Relaxed surfaces of BaSrC3 (C2/m)

Miller indices refer to the conventional cell with roughly a = 10.8 Å, b = 4.1 Å, c = 8.8 Å, beta = 96.0°. A slab's termination, or an adsorbate's site, needn't be the most stable one. Unless it was free, the lattice is the bulk crystal's, which may come from another functional.

A (001) slab (2 Ba, 6 C and 2 Sr atoms), relaxed in r2SCAN:
10
Lattice="4.0315 0 0 -2.0157 5.367 0 0 0 22.5378" pbc="T T F"
Ba 2.016 1.651 7.979
C 2.016 4.467 8.558
C 0 0.195 9.284
C 0 1.367 9.95
Sr 0 3.947 10.354
Sr 2.016 1.42 12.184
C 2.016 4 12.588
C 2.016 5.172 13.254
C 0 0.9 13.98
Ba 0 3.716 14.558

A (001) slab with O added as an adsorbate (4 Ba, 12 C, 1 O and 4 Sr atoms), relaxed in r2SCAN with the first 10 atoms held:
21
Lattice="2.0157 5.367 0 -8.063 0 0 0 0 22.5378" pbc="T T F"
Ba -6.047 1.651 6.729
Ba -2.016 1.651 6.729
C -6.047 4.467 7.308
C -2.016 4.467 7.308
C -4.031 0.195 8.034
C 0 0.195 8.034
C -4.031 1.367 8.7
C 0 1.367 8.7
Sr -4.031 3.947 9.104
Sr 0 3.947 9.104
Sr -6.062 1.439 10.942
Sr -2.002 1.397 11.021
C -1.983 3.96 11.267
C -5.924 4.09 11.361
C -2.062 5.12 11.944
C -6.029 5.19 12.074
C -4.14 0.81 12.717
C 0.039 0.995 12.769
Ba -3.945 3.583 13.337
Ba -0.097 3.773 13.42
O -1.057 1.412 13.537

A (001) slab with O added as an adsorbate (4 Ba, 12 C, 1 O and 4 Sr atoms), relaxed in r2SCAN with the first 10 atoms held:
21
Lattice="2.0157 5.367 0 -8.063 0 0 0 0 22.5378" pbc="T T F"
Ba -6.047 1.651 6.729
Ba -2.016 1.651 6.729
C -6.047 4.467 7.308
C -2.016 4.467 7.308
C -4.031 0.195 8.034
C 0 0.195 8.034
C -4.031 1.367 8.7
C 0 1.367 8.7
Sr -4.031 3.947 9.104
Sr 0 3.947 9.104
Sr -6.067 1.469 10.944
Sr -1.976 1.359 11.032
C -2.099 3.993 11.23
C -6.13 4.044 11.4
C -2.025 5.099 11.919
C -5.997 5.206 12.091
C -4.076 0.866 12.675
C 0.133 0.926 12.814
Ba -4.011 3.574 13.329
Ba 0.04 3.828 13.438
O -2.959 1.195 13.477

A (001) slab with O added as an adsorbate (4 Ba, 12 C, 1 O and 4 Sr atoms), relaxed in r2SCAN with the first 10 atoms held:
21
Lattice="2.0157 5.367 0 -8.063 0 0 0 0 22.5378" pbc="T T F"
Ba -6.047 1.651 6.729
Ba -2.016 1.651 6.729
C -6.047 4.467 7.308
C -2.016 4.467 7.308
C -4.031 0.195 8.034
C 0 0.195 8.034
C -4.031 1.367 8.7
C 0 1.367 8.7
Sr -4.031 3.947 9.104
Sr 0 3.947 9.104
Sr -6.019 1.339 10.909
Sr -2.056 1.507 10.999
C -6.038 3.899 11.096
C -2.009 4.134 11.335
C -6.067 4.949 11.862
C -2.011 5.253 12.08
C -0.06 0.591 12.797
C -4.046 0.957 12.86
Ba 0.019 3.852 13.443
Ba -4.058 3.886 13.477
O -0.04 0.081 14.14

A (001) slab with O added as an adsorbate (4 Ba, 12 C, 1 O and 4 Sr atoms, net moment 1.7 μB), relaxed in r2SCAN with the first 10 atoms held:
21
Lattice="2.0157 5.367 0 -8.063 0 0 0 0 22.5378" pbc="T T F"
Ba -6.047 1.651 6.729
Ba -2.016 1.651 6.729
C -6.047 4.467 7.308
C -2.016 4.467 7.308
C -4.031 0.195 8.034
C 0 0.195 8.034
C -4.031 1.367 8.7
C 0 1.367 8.7
Sr -4.031 3.947 9.104
Sr 0 3.947 9.104
Sr -5.939 1.386 11.018
Sr -2.011 1.444 10.977
C -6.019 4.011 11.18
C -2.052 4.072 11.154
C -6.021 5.108 11.926
C -1.963 5.096 11.993
C 0.023 0.864 12.608
C -3.903 0.774 12.795
Ba 0.057 3.603 13.803
Ba -4.041 3.603 13.881
O -6.029 3.466 14.816

A (001) slab with S added as an adsorbate (4 Ba, 12 C, 1 S and 4 Sr atoms), relaxed in r2SCAN with the first 10 atoms held:
21
Lattice="2.0157 5.367 0 -8.063 0 0 0 0 22.5378" pbc="T T F"
Ba -6.047 1.651 6.729
Ba -2.016 1.651 6.729
C -6.047 4.467 7.308
C -2.016 4.467 7.308
C -4.031 0.195 8.034
C 0 0.195 8.034
C -4.031 1.367 8.7
C 0 1.367 8.7
Sr -4.031 3.947 9.104
Sr 0 3.947 9.104
Sr -6.013 1.39 10.909
Sr -2.048 1.467 10.955
C -6.051 3.981 11.206
C -2.021 4.04 11.337
C -6.05 5.057 11.94
C -2.017 5.204 12.019
C 0.024 0.815 12.684
C -4.041 0.936 12.745
Ba -4.02 3.793 13.446
Ba -0.027 3.757 13.452
S -0.057 0.716 14.5
